Relaxed surfaces of GeNi2Mg3 (Fd-3m)

Miller indices refer to the conventional cell with roughly a = 11.4 Å. A slab's termination, or an adsorbate's site, needn't be the most stable one. Unless it was free, the lattice is the bulk crystal's, which may come from another functional.

A (111) slab with Cl added as an adsorbate (ClGe16Mg48Ni32), relaxed in r2SCAN with the first 49 atoms held:
97
Lattice="8.0454 0 0 0 13.935 0 0 0 27.4581" pbc="T T F"
Ge 2.011 1.161 6.076
Mg 2.011 3.847 6.459
Mg 0.042 6.93 6.496
Mg 3.981 6.93 6.496
Mg 6.034 10.493 6.491
Mg 4.324 13.758 6.46
Mg 7.744 13.758 6.46
Ni 0.677 1.941 7.903
Ni 3.346 1.941 7.903
Ni 2.011 13.547 7.903
Mg 6.034 1.72 7.972
Mg 4.501 4.4 7.972
Mg 7.568 4.4 7.972
Ni 6.034 6.635 8.017
Mg 2.011 8.65 7.956
Ni 4.735 8.87 8.008
Ni 7.333 8.87 8.008
Mg 0.462 11.312 7.966
Mg 3.56 11.312 7.966
Ni 2.011 5.819 8.222
Ni 6.034 12.759 8.23
Ge 2.011 3.51 9.219
Ge 4.038 13.927 9.218
Ge 8.03 13.927 9.218
Ge 0.027 6.954 9.274
Ge 3.996 6.954 9.274
Ge 6.034 10.468 9.273
Ni 2.011 1.166 9.961
Ni 6.034 8.124 10.042
Mg 4.465 2.582 10.364
Mg 7.603 2.582 10.364
Mg 6.034 5.287 10.387
Mg 0.446 9.541 10.377
Mg 3.577 9.541 10.377
Mg 2.011 12.268 10.358
Ni 6.034 0.339 10.536
Ni 4.725 12.024 10.543
Ni 7.343 12.024 10.543
Ni 0.714 5.05 10.555
Ni 3.309 5.05 10.555
Ni 2.011 7.315 10.566
Mg 0.446 0.268 12.017
Mg 3.577 0.268 12.017
Mg 2.011 2.964 12.03
Mg 6.034 9.936 12.039
Mg 4.472 7.215 12.05
Mg 7.596 7.215 12.05
Ge 2.011 5.794 12.49
Ge 6.034 12.786 12.468
Mg 6.034 1.683 12.931
Mg 2.011 8.641 12.916
Mg 0.448 11.364 12.909
Mg 3.574 11.364 12.909
Mg 4.465 4.383 12.955
Mg 7.603 4.383 12.955
Ni 2.011 4.304 14.406
Ni 0.697 6.551 14.408
Ni 3.326 6.551 14.408
Ni 6.034 11.26 14.392
Ni 4.738 13.531 14.403
Ni 7.33 13.531 14.403
Mg 0.438 2.064 14.584
Mg 3.584 2.064 14.584
Mg 6.034 6.305 14.624
Mg 4.471 9.03 14.588
Mg 7.597 9.03 14.588
Mg 2.011 13.294 14.575
Ni 2.011 10.452 14.915
Ni 6.034 3.491 15.026
Ge 6.034 1.135 15.747
Ge 2.011 8.108 15.675
Ge 4.051 11.626 15.685
Ge 8.017 11.626 15.685
Ge 0.028 4.66 15.788
Ge 3.995 4.66 15.788
Ni 2.011 5.819 16.656
Ni 6.034 12.762 16.741
Mg 2.011 2.919 16.937
Ni 0.712 9.708 16.946
Ni 3.311 9.708 16.946
Ni 2.011 11.941 16.94
Mg 0.479 0.245 16.991
Mg 3.544 0.245 16.991
Ni 4.685 2.707 17.047
Ni 7.383 2.707 17.047
Mg 4.471 7.246 17.022
Mg 7.597 7.246 17.022
Mg 6.034 9.917 17.009
Ni 6.034 5.038 17.106
Mg 6.034 0.79 18.506
Mg 2.011 8.091 18.454
Mg 4.065 11.645 18.462
Mg 8.003 11.645 18.462
Mg 0.39 4.791 18.638
Mg 3.632 4.791 18.638
Ge 6.034 3.455 18.845
Cl 2.011 4.681 20.457

A (111) slab with Cl added as an adsorbate (ClGe16Mg48Ni32), relaxed in r2SCAN with the first 49 atoms held:
97
Lattice="8.0454 0 0 0 13.935 0 0 0 27.4581" pbc="T T F"
Ge 2.011 1.161 6.076
Mg 2.011 3.847 6.459
Mg 0.042 6.93 6.496
Mg 3.981 6.93 6.496
Mg 6.034 10.493 6.491
Mg 4.324 13.758 6.46
Mg 7.744 13.758 6.46
Ni 0.677 1.941 7.903
Ni 3.346 1.941 7.903
Ni 2.011 13.547 7.903
Mg 6.034 1.72 7.972
Mg 4.501 4.4 7.972
Mg 7.568 4.4 7.972
Ni 6.034 6.635 8.017
Mg 2.011 8.65 7.956
Ni 4.735 8.87 8.008
Ni 7.333 8.87 8.008
Mg 0.462 11.312 7.966
Mg 3.56 11.312 7.966
Ni 2.011 5.819 8.222
Ni 6.034 12.759 8.23
Ge 2.011 3.51 9.219
Ge 4.038 13.927 9.218
Ge 8.03 13.927 9.218
Ge 0.027 6.954 9.274
Ge 3.996 6.954 9.274
Ge 6.034 10.468 9.273
Ni 2.011 1.166 9.961
Ni 6.034 8.124 10.042
Mg 4.465 2.582 10.364
Mg 7.603 2.582 10.364
Mg 6.034 5.287 10.387
Mg 0.446 9.541 10.377
Mg 3.577 9.541 10.377
Mg 2.011 12.268 10.358
Ni 6.034 0.339 10.536
Ni 4.725 12.024 10.543
Ni 7.343 12.024 10.543
Ni 0.714 5.05 10.555
Ni 3.309 5.05 10.555
Ni 2.011 7.315 10.566
Mg 0.446 0.268 12.017
Mg 3.577 0.268 12.017
Mg 2.011 2.964 12.03
Mg 6.034 9.936 12.039
Mg 4.472 7.215 12.05
Mg 7.596 7.215 12.05
Ge 2.011 5.794 12.49
Ge 6.034 12.786 12.468
Mg 6.034 1.676 12.943
Mg 4.465 4.374 12.947
Mg 7.603 4.374 12.947
Mg 2.011 8.642 12.921
Mg 0.448 11.368 12.918
Mg 3.575 11.368 12.918
Ni 2.011 4.295 14.391
Ni 0.693 6.558 14.389
Ni 3.329 6.558 14.389
Ni 6.034 11.266 14.402
Ni 4.739 13.529 14.416
Ni 7.329 13.529 14.416
Mg 0.444 2.063 14.606
Mg 3.578 2.063 14.606
Mg 6.034 6.31 14.592
Mg 4.468 9.042 14.586
Mg 7.6 9.042 14.586
Mg 2.011 13.291 14.588
Ni 2.011 10.447 14.927
Ni 6.034 3.486 15.034
Ge 2.011 8.098 15.695
Ge 4.049 11.615 15.704
Ge 8.019 11.615 15.704
Ge 6.034 1.143 15.76
Ge 0.021 4.662 15.761
Ge 4.002 4.662 15.761
Ni 2.011 5.804 16.583
Ni 6.034 12.767 16.748
Mg 0.478 0.246 17.003
Mg 3.545 0.246 17.003
Mg 2.011 2.949 16.99
Mg 4.484 7.27 16.964
Mg 7.584 7.27 16.964
Ni 0.733 9.686 16.982
Ni 3.29 9.686 16.982
Mg 6.034 9.924 17.02
Ni 2.011 11.937 16.956
Ni 4.688 2.727 17.084
Ni 7.38 2.727 17.084
Ni 6.034 5.062 17.079
Mg 6.034 0.826 18.511
Mg 2.011 7.925 18.52
Mg 4.065 11.641 18.476
Mg 8.003 11.641 18.476
Mg 0.365 4.899 18.573
Mg 3.658 4.899 18.573
Ge 6.034 3.529 18.872
Cl 2.011 5.948 20.323

A (111) slab with OH added as an adsorbate (Ge16HMg48Ni32O), relaxed in r2SCAN with the first 49 atoms held:
98
Lattice="8.0454 0 0 0 13.935 0 0 0 27.4581" pbc="T T F"
Ge 2.011 1.161 6.076
Mg 2.011 3.847 6.459
Mg 0.042 6.93 6.496
Mg 3.981 6.93 6.496
Mg 6.034 10.493 6.491
Mg 4.324 13.758 6.46
Mg 7.744 13.758 6.46
Ni 0.677 1.941 7.903
Ni 3.346 1.941 7.903
Ni 2.011 13.547 7.903
Mg 6.034 1.72 7.972
Mg 4.501 4.4 7.972
Mg 7.568 4.4 7.972
Ni 6.034 6.635 8.017
Mg 2.011 8.65 7.956
Ni 4.735 8.87 8.008
Ni 7.333 8.87 8.008
Mg 0.462 11.312 7.966
Mg 3.56 11.312 7.966
Ni 2.011 5.819 8.222
Ni 6.034 12.759 8.23
Ge 2.011 3.51 9.219
Ge 4.038 13.927 9.218
Ge 8.03 13.927 9.218
Ge 0.027 6.954 9.274
Ge 3.996 6.954 9.274
Ge 6.034 10.468 9.273
Ni 2.011 1.166 9.961
Ni 6.034 8.124 10.042
Mg 4.465 2.582 10.364
Mg 7.603 2.582 10.364
Mg 6.034 5.287 10.387
Mg 0.446 9.541 10.377
Mg 3.577 9.541 10.377
Mg 2.011 12.268 10.358
Ni 6.034 0.339 10.536
Ni 4.725 12.024 10.543
Ni 7.343 12.024 10.543
Ni 0.714 5.05 10.555
Ni 3.309 5.05 10.555
Ni 2.011 7.315 10.566
Mg 0.446 0.268 12.017
Mg 3.577 0.268 12.017
Mg 2.011 2.964 12.03
Mg 6.034 9.936 12.039
Mg 4.472 7.215 12.05
Mg 7.596 7.215 12.05
Ge 2.011 5.794 12.49
Ge 6.034 12.786 12.468
Mg 6.034 1.686 12.934
Mg 2.011 8.643 12.911
Mg 0.448 11.361 12.904
Mg 3.575 11.361 12.904
Mg 4.466 4.379 12.957
Mg 7.603 4.379 12.957
Ni 2.012 4.316 14.411
Ni 0.694 6.555 14.407
Ni 3.329 6.555 14.407
Ni 6.034 11.257 14.389
Ni 4.732 13.527 14.398
Ni 7.336 13.527 14.398
Mg 0.459 2.07 14.616
Mg 3.564 2.07 14.616
Mg 6.034 6.289 14.628
Mg 4.475 9.028 14.582
Mg 7.593 9.028 14.582
Mg 2.011 13.284 14.565
Ni 2.011 10.453 14.908
Ni 6.034 3.495 15.002
Ge 6.034 1.117 15.729
Ge 2.011 8.13 15.66
Ge 4.05 11.619 15.68
Ge 8.019 11.619 15.68
Ge 0.048 4.638 15.793
Ge 3.975 4.638 15.793
Ni 2.011 5.883 16.614
Ni 6.034 12.74 16.721
Ni 0.709 9.709 16.945
Ni 3.313 9.709 16.945
Ni 2.011 11.93 16.942
Mg 0.475 0.228 16.979
Mg 3.548 0.228 16.979
Ni 4.719 2.686 17.018
Ni 7.35 2.686 17.018
Mg 4.474 7.243 17.015
Mg 7.594 7.243 17.015
Mg 6.034 9.908 17.008
Ni 6.034 5.012 17.1
Mg 2.012 2.888 17.171
Mg 2.011 8.075 18.443
Mg 6.034 0.77 18.493
Mg 4.076 11.641 18.461
Mg 7.992 11.641 18.461
Mg 0.353 4.784 18.569
Mg 3.672 4.784 18.569
Ge 6.035 3.425 18.875
O 2.012 3.812 19.167
H 2.012 3.089 19.806

A (111) slab with OH added as an adsorbate (Ge16HMg48Ni32O), relaxed in r2SCAN with the first 49 atoms held:
98
Lattice="8.0454 0 0 0 13.935 0 0 0 27.4581" pbc="T T F"
Ge 2.011 1.161 6.076
Mg 2.011 3.847 6.459
Mg 0.042 6.93 6.496
Mg 3.981 6.93 6.496
Mg 6.034 10.493 6.491
Mg 4.324 13.758 6.46
Mg 7.744 13.758 6.46
Ni 0.677 1.941 7.903
Ni 3.346 1.941 7.903
Ni 2.011 13.547 7.903
Mg 6.034 1.72 7.972
Mg 4.501 4.4 7.972
Mg 7.568 4.4 7.972
Ni 6.034 6.635 8.017
Mg 2.011 8.65 7.956
Ni 4.735 8.87 8.008
Ni 7.333 8.87 8.008
Mg 0.462 11.312 7.966
Mg 3.56 11.312 7.966
Ni 2.011 5.819 8.222
Ni 6.034 12.759 8.23
Ge 2.011 3.51 9.219
Ge 4.038 13.927 9.218
Ge 8.03 13.927 9.218
Ge 0.027 6.954 9.274
Ge 3.996 6.954 9.274
Ge 6.034 10.468 9.273
Ni 2.011 1.166 9.961
Ni 6.034 8.124 10.042
Mg 4.465 2.582 10.364
Mg 7.603 2.582 10.364
Mg 6.034 5.287 10.387
Mg 0.446 9.541 10.377
Mg 3.577 9.541 10.377
Mg 2.011 12.268 10.358
Ni 6.034 0.339 10.536
Ni 4.725 12.024 10.543
Ni 7.343 12.024 10.543
Ni 0.714 5.05 10.555
Ni 3.309 5.05 10.555
Ni 2.011 7.315 10.566
Mg 0.446 0.268 12.017
Mg 3.577 0.268 12.017
Mg 2.011 2.964 12.03
Mg 6.034 9.936 12.039
Mg 4.472 7.215 12.05
Mg 7.596 7.215 12.05
Ge 2.011 5.794 12.49
Ge 6.034 12.786 12.468
Mg 6.039 1.676 12.94
Mg 4.472 4.376 12.942
Mg 7.602 4.374 12.944
Mg 2.009 8.639 12.922
Mg 0.443 11.369 12.922
Mg 3.565 11.364 12.899
Ni 2.023 4.308 14.429
Ni 0.708 6.56 14.42
Ni 3.325 6.56 14.42
Ni 6.036 11.256 14.375
Ni 4.726 13.537 14.381
Ni 7.33 13.528 14.389
Mg 0.452 2.052 14.612
Mg 3.598 2.06 14.601
Mg 6.041 6.313 14.604
Mg 4.475 9.034 14.584
Mg 7.603 9.053 14.6
Mg 2.001 13.304 14.592
Ni 2 10.445 14.903
Ni 6.036 3.473 15
Ge 0.023 4.664 15.739
Ge 4.023 4.65 15.744
Ge 2.007 8.119 15.695
Ge 4.035 11.61 15.65
Ge 8.007 11.661 15.737
Ge 6.068 1.111 15.783
Ni 5.972 12.74 16.584
Ni 2.03 5.823 16.726
Ni 3.312 9.704 16.949
Ni 2.024 11.922 16.913
Mg 3.584 0.239 16.997
Ni 7.383 2.725 17.027
Mg 2.033 2.932 16.986
Mg 4.499 7.275 17
Mg 7.589 7.276 17.006
Ni 0.723 9.742 16.987
Mg 6.048 9.957 17.03
Mg 0.52 0.262 17.127
Ni 4.728 2.692 17.069
Ni 6.044 5.033 17.063
Mg 4.067 11.662 18.434
Mg 0.318 4.817 18.499
Mg 3.754 4.816 18.502
Mg 2.024 8.078 18.473
Mg 8.009 11.757 18.529
Mg 6.119 0.705 18.563
Ge 6.071 3.446 18.878
O 7.799 13.673 19.16
H 0.373 0.156 19.771
